Relaxed structures: P-3m1 Sm2O2Se(01-11) on C2/c CaGa4O7(110)

3 cells of Sm2O2Se(01-11) on 2 of CaGa4O7(110), with [11-2-3] along [1-10]; the film is strained by +1.3% and −4.9% in the plane and +1.6% along its normal. The learned potential PET-MAD placed the film on the substrate, for up to three pairs of terminations. DFT then relaxed up to 6 Å on each side of the interface, with the rest of the substrate held and the rest of the film rigid, and the same atoms of each slab alone.

The interface (12 Ca, 48 Ga, 120 O, 18 Se and 36 Sm atoms), relaxed in r2SCAN+rVV10:
234
Lattice="-1.6825 7.8005 0 -11.2373 0 0 0 0 53.76" pbc="T T F"
O -7.974 6.097 7.323
O -2.356 6.097 7.323
Ga -12.091 5.439 7.936
Ga -6.472 5.439 7.936
O -8.658 1.965 8.016
O -3.04 1.965 8.016
O -10.842 6.653 8.259
O -5.224 6.653 8.259
Ca -10.413 0.829 8.436
Ca -4.795 0.829 8.436
Ga -9.123 6.284 8.749
Ga -3.505 6.284 8.749
O -11.997 3.865 8.798
O -6.379 3.865 8.798
Ga -8.107 3.064 9.247
Ga -2.488 3.064 9.247
O -9.206 4.598 9.619
O -3.587 4.598 9.619
O -8.215 7.569 9.674
O -2.596 7.569 9.674
Ga -10.8 3.843 10.267
Ga -5.181 3.843 10.267
O -10.47 2.062 10.431
O -4.851 2.062 10.431
O -7.637 2.489 10.949
O -2.018 2.489 10.949
Ga -7.124 0.732 11.081
Ga -1.506 0.732 11.081
O -10.452 7.767 11.63
O -4.833 7.767 11.63
O -11.43 4.8 11.651
O -5.811 4.8 11.651
Ga -9.933 1.359 12.035
Ga -4.314 1.359 12.035
Ga -10.573 6.132 12.541
Ga -4.955 6.132 12.541
O -5.973 0.642 12.556
O -0.354 0.642 12.556
Ca -7.579 3.85 12.841
Ca -1.96 3.85 12.841
O -8.846 5.765 13.032
O -3.227 5.765 13.032
O -9.348 2.442 13.351
O -3.729 2.442 13.351
Ga -7.764 7.047 13.812
Ga -2.146 7.047 13.812
O -11.655 6.465 14.005
O -6.037 6.465 14.005
O -11.931 3.424 14.718
O -6.312 3.424 14.718
Ga -10.203 2.841 14.911
Ga -4.585 2.841 14.911
O -8.62 7.447 15.372
O -3.001 7.447 15.372
O -9.121 4.124 15.691
O -3.503 4.124 15.691
Ca -10.388 6.039 15.881
Ca -4.77 6.039 15.881
O -10.312 1.446 16.167
O -4.693 1.446 16.167
Ga -7.394 3.757 16.182
Ga -1.775 3.757 16.182
Ga -6.344 0.714 16.701
Ga -0.725 0.714 16.701
O -7.503 2.123 17.107
O -1.884 2.123 17.107
O -12.157 5.11 17.055
O -6.538 5.11 17.055
Ga -9.153 1.384 17.632
Ga -3.534 1.384 17.632
O -10.388 7.409 17.784
O -4.77 7.409 17.784
O -5.897 0.008 18.338
O -0.278 0.008 18.338
Ga -7.132 6.033 18.489
Ga -1.513 6.033 18.489
O -8.782 5.293 19.014
O -3.163 5.293 19.014
O -9.746 2.307 19.066
O -4.128 2.307 19.066
Ga -9.941 6.703 19.42
Ga -4.322 6.703 19.42
Ga -8.891 3.66 19.939
Ga -3.272 3.66 19.939
O -11.591 5.971 19.954
O -5.973 5.971 19.954
Ca -11.515 1.378 20.24
Ca -5.896 1.378 20.24
O -7.163 3.292 20.431
O -1.545 3.292 20.431
O -9.348 7.77 20.749
O -3.729 7.77 20.749
Ga -11.7 4.575 21.21
Ga -6.082 4.575 21.21
O -9.973 3.993 21.403
O -4.354 3.993 21.403
O -10.248 0.952 22.116
O -4.63 0.952 22.116
Ga -8.521 0.369 22.309
Ga -2.902 0.369 22.309
O -6.937 4.974 22.77
O -1.319 4.974 22.77
O -7.439 1.652 23.089
O -1.82 1.652 23.089
Ca -8.706 3.567 23.28
Ca -3.087 3.567 23.28
O -10.294 6.715 23.508
Ga -11.325 1.31 23.579
Ga -5.723 1.257 23.559
O -4.681 6.815 23.585
Ga -11.954 6.031 24.099
Ga -6.323 6.055 24.079
O -4.904 2.652 24.367
O -10.509 2.666 24.492
O -7.515 7.436 24.5
O -1.817 7.479 24.503
Ga -9.168 6.659 24.994
Ga -3.477 6.762 25.018
O -3.044 4.978 25.097
O -8.672 4.912 25.231
O -5.843 5.332 25.684
Ga -5.532 3.534 25.796
O -11.546 5.365 25.768
Ga -11.027 3.626 25.932
O -7.119 2.738 26.434
O -9.89 7.576 26.354
O -3.948 7.787 26.421
O -1.408 2.935 26.638
Ga -2.685 4.312 26.772
Ga -8.098 4.328 26.889
O -4.265 3.334 27.12
Ga -7.28 1.036 27.254
O -9.807 3.596 27.364
Ga -1.612 1.306 27.521
Ca -5.668 6.741 27.623
Ca -11.871 6.846 27.678
O -5.627 0.68 27.952
O -2.583 5.548 28.037
O -7.195 5.125 28.183
O -11.202 1.087 28.375
Ga -4.588 2.117 28.426
Ga -9.806 2.296 28.639
O -8.442 1.054 28.692
O -3.016 1.186 28.705
O -5.118 6.409 29.847
O -9.021 6.37 30.033
O -12.386 6.544 29.956
Sm -3.135 5.443 30.302
Se -5.234 2.982 30.524
Sm -7.069 5.398 30.452
Se -1.429 3.084 30.747
Sm -7.229 0.619 30.808
Se -9.025 3.05 30.788
Sm -10.767 5.405 30.901
Sm -3.359 0.626 30.955
Sm -10.918 0.687 31.041
O -3.185 7.394 31.705
O -6.989 7.464 31.664
O -10.719 7.506 31.904
O -7.073 4.852 32.87
O -3.351 4.873 32.909
O -10.802 4.904 33.105
Sm -5.206 3.847 33.728
Sm -1.5 3.829 33.73
Se -7.124 1.526 33.822
Sm -8.931 3.835 33.798
Se -10.911 1.509 33.908
Se -3.408 1.489 33.851
Sm -7.025 6.97 33.942
Sm -3.287 6.935 33.998
Sm -10.759 7.014 34.123
O -8.856 5.919 34.842
O -5.184 5.903 34.809
O -1.444 5.918 34.837
O -8.991 3.363 36.043
O -5.245 3.363 36.043
O -1.499 3.363 36.043
Sm -10.875 2.308 36.832
Sm -7.129 2.308 36.832
Sm -3.383 2.308 36.832
Se -10.753 7.791 36.974
Se -7.007 7.791 36.974
Se -3.262 7.791 36.974
Sm -8.948 5.473 37.115
Sm -5.202 5.473 37.115
Sm -1.456 5.473 37.115
O -10.832 4.418 37.904
O -7.086 4.418 37.904
O -3.341 4.418 37.904
O -10.901 1.849 39.143
O -7.155 1.849 39.143
O -3.409 1.849 39.143
Sm -9.039 0.794 39.932
Sm -5.293 0.794 39.932
Sm -1.547 0.794 39.932
Se -8.917 6.277 40.074
Se -5.171 6.277 40.074
Se -1.426 6.277 40.074
Sm -10.858 3.959 40.215
Sm -7.112 3.959 40.215
Sm -3.366 3.959 40.215
O -8.996 2.904 41.004
O -5.25 2.904 41.004
O -1.505 2.904 41.004
O -9.079 0.365 42.153
O -5.333 0.365 42.153
O -1.587 0.365 42.153
Sm -12.641 7.143 42.871
Sm -8.896 7.143 42.871
Sm -5.15 7.143 42.871
Se -10.838 4.785 43.018
Se -7.092 4.785 43.018
Se -3.346 4.785 43.018
Sm -9.04 2.445 43.228
Sm -5.295 2.445 43.228
Sm -1.549 2.445 43.228
O -10.925 1.405 43.945
O -7.179 1.405 43.945
O -3.434 1.405 43.945
O -8.931 6.616 45.027
O -5.185 6.616 45.027
O -1.44 6.616 45.027
Sm -10.806 5.639 45.764
Sm -7.06 5.639 45.764
Sm -3.314 5.639 45.764
Sm -10.969 0.863 46.13
Sm -7.223 0.863 46.13
Sm -3.477 0.863 46.13
Se -9.012 3.329 46.216
Se -5.266 3.329 46.216
Se -1.52 3.329 46.216
O -10.788 7.655 46.717
O -7.042 7.655 46.717
O -3.297 7.655 46.717

The strained slab of P-3m1 Sm2O2Se(01-11) alone (36 O, 18 Se and 36 Sm atoms), relaxed in r2SCAN+rVV10:
90
Lattice="-1.6825 7.8005 0 -11.2373 0 0 0 0 30.24" pbc="T T F"
O -12.64 6.613 6.616
O -8.894 6.613 6.616
O -5.148 6.612 6.616
Se -8.986 3.119 7.193
Se -5.24 3.119 7.193
Se -1.495 3.119 7.193
Sm -10.777 5.549 7.261
Sm -7.032 5.549 7.262
Sm -3.286 5.549 7.261
Sm -10.922 0.833 7.637
Sm -7.176 0.833 7.637
Sm -3.431 0.833 7.637
O -10.737 7.599 8.434
O -6.991 7.599 8.434
O -3.245 7.599 8.434
O -10.826 5.004 9.527
O -7.08 5.004 9.527
O -3.335 5.004 9.527
Sm -8.964 3.929 10.304
Sm -5.219 3.928 10.304
Sm -1.473 3.928 10.304
Se -10.901 1.617 10.497
Se -7.156 1.617 10.497
Se -3.41 1.617 10.497
Sm -10.777 7.08 10.66
Sm -7.031 7.08 10.66
Sm -3.285 7.08 10.66
O -8.913 6 11.422
O -5.168 6 11.422
O -1.422 6 11.422
O -8.999 3.462 12.64
O -5.254 3.462 12.64
O -1.508 3.462 12.64
Sm -10.883 2.407 13.428
Sm -7.138 2.407 13.428
Sm -3.392 2.407 13.428
Se -9.079 0.089 13.57
Se -5.333 0.089 13.57
Se -1.588 0.089 13.57
Sm -8.957 5.572 13.712
Sm -5.211 5.572 13.712
Sm -1.465 5.572 13.712
O -10.841 4.517 14.5
O -7.095 4.517 14.5
O -3.349 4.517 14.5
O -10.909 1.948 15.74
O -7.163 1.948 15.74
O -3.418 1.948 15.74
Sm -9.047 0.893 16.528
Sm -5.302 0.893 16.528
Sm -1.556 0.893 16.528
Se -8.926 6.376 16.671
Se -5.18 6.376 16.671
Se -1.434 6.376 16.671
Sm -10.866 4.058 16.812
Sm -7.121 4.058 16.812
Sm -3.375 4.058 16.812
O -9.005 3.003 17.601
O -5.259 3.003 17.601
O -1.513 3.003 17.601
O -9.088 0.465 18.75
O -5.342 0.465 18.75
O -1.596 0.465 18.75
Sm -12.65 7.242 19.468
Sm -8.904 7.242 19.468
Sm -5.159 7.242 19.468
Se -10.846 4.885 19.615
Se -7.101 4.885 19.615
Se -3.355 4.885 19.615
Sm -9.049 2.544 19.825
Sm -5.303 2.544 19.825
Sm -1.557 2.544 19.825
O -10.934 1.504 20.542
O -7.188 1.504 20.542
O -3.442 1.504 20.542
O -8.94 6.715 21.623
O -5.194 6.715 21.623
O -1.448 6.715 21.623
Sm -10.814 5.738 22.36
Sm -7.069 5.738 22.36
Sm -3.323 5.738 22.36
Sm -10.977 0.962 22.726
Sm -7.231 0.962 22.726
Sm -3.486 0.962 22.726
Se -9.021 3.428 22.813
Se -5.275 3.428 22.813
Se -1.529 3.428 22.813
O -10.797 7.754 23.313
O -7.051 7.754 23.313
O -3.305 7.754 23.313
